Relaxed crystal structures

LaAg2GaS4 (I222), relaxed in r2SCAN:
{"group": "I222", "cell": {"a": 6.865, "b": 6.961, "c": 7.25}, "sites": [["La", "2a", 0, 0, 0], ["Ga", "2c", 0, 0, 0.5], ["Ag", "4j", 0, 0.5, 0.2055], ["S", "8k", 0.1927, 0.1902, 0.3227]]}

LaAg2AlS4 (I222), relaxed in r2SCAN:
{"group": "I222", "cell": {"a": 6.823, "b": 6.955, "c": 7.294}, "sites": [["La", "2a", 0, 0, 0], ["Al", "2c", 0, 0, 0.5], ["Ag", "4j", 0, 0.5, 0.204], ["S", "8k", 0.1899, 0.1883, 0.3245]]}

BaAg2TiS4 (I222), relaxed in r2SCAN:
{"group": "I222", "cell": {"a": 6.55, "b": 7.199, "c": 8.194}, "sites": [["Ba", "2a", 0, 0, 0], ["Ti", "2c", 0, 0, 0.5], ["Ag", "4j", 0, 0.5, 0.1809], ["S", "8k", 0.1892, 0.1901, 0.3372]]}

BaAg2SiSe2S2 (C2), relaxed in r2SCAN:
{"group": "I2", "cell": {"a": 6.842, "b": 8.151, "c": 7.141, "beta": 91.84}, "sites": [["Ba", "2a", 0, 0, 0], ["Si", "2a", 0, 0.4886, 0], ["Ag", "2b", 0, 0.1979, 0.5], ["Ag", "2b", 0, 0.8205, 0.5], ["S", "4c", 0.1871, 0.3437, 0.1763], ["Se", "4c", 0.1822, 0.6503, 0.8102]]}

CsAgZrS3 (Cmcm), relaxed in r2SCAN:
{"group": "Cmcm", "cell": {"a": 3.881, "b": 15.576, "c": 10.184}, "sites": [["Cs", "4c", 0, 0.7414, 0.25], ["Zr", "4a", 0, 0, 0], ["Ag", "4c", 0, 0.4516, 0.25], ["S", "8f", 0, 0.3882, 0.0306], ["S", "4c", 0, 0.0545, 0.25]]}

RaAg2SnS4 (I222), relaxed in r2SCAN:
{"group": "I222", "cell": {"a": 6.83, "b": 7.367, "c": 8.408}, "sites": [["Ra", "2a", 0, 0, 0], ["Sn", "2c", 0, 0, 0.5], ["Ag", "4j", 0, 0.5, 0.1818], ["S", "8k", 0.2033, 0.1869, 0.3328]]}

RaAg2SnS4 (Ama2), relaxed in r2SCAN:
{"group": "Ama2", "cell": {"a": 11.296, "b": 11.271, "c": 6.77}, "sites": [["Ra", "4a", 0, 0, 0], ["Sn", "4b", 0.25, 0.1438, 0.4345], ["Ag", "8c", 0.1249, 0.3058, 0.9492], ["S", "8c", 0.0786, 0.2414, 0.2971], ["S", "4b", 0.25, 0.9547, 0.2615], ["S", "4b", 0.25, 0.1108, 0.7811]]}

RaAg2SnS4 (P3121), relaxed in r2SCAN:
{"group": "P3_121", "cell": {"a": 6.666, "c": 16.703}, "sites": [["Ra", "3a", 0.4419, 0, "1/3"], ["Sn", "3b", 0.2795, 0, "5/6"], ["Ag", "6c", 0.7275, 0.6245, 0.2365], ["S", "6c", 0.9739, 0.4716, 0.2844], ["S", "6c", 0.3421, 0.2434, 0.1704]]}
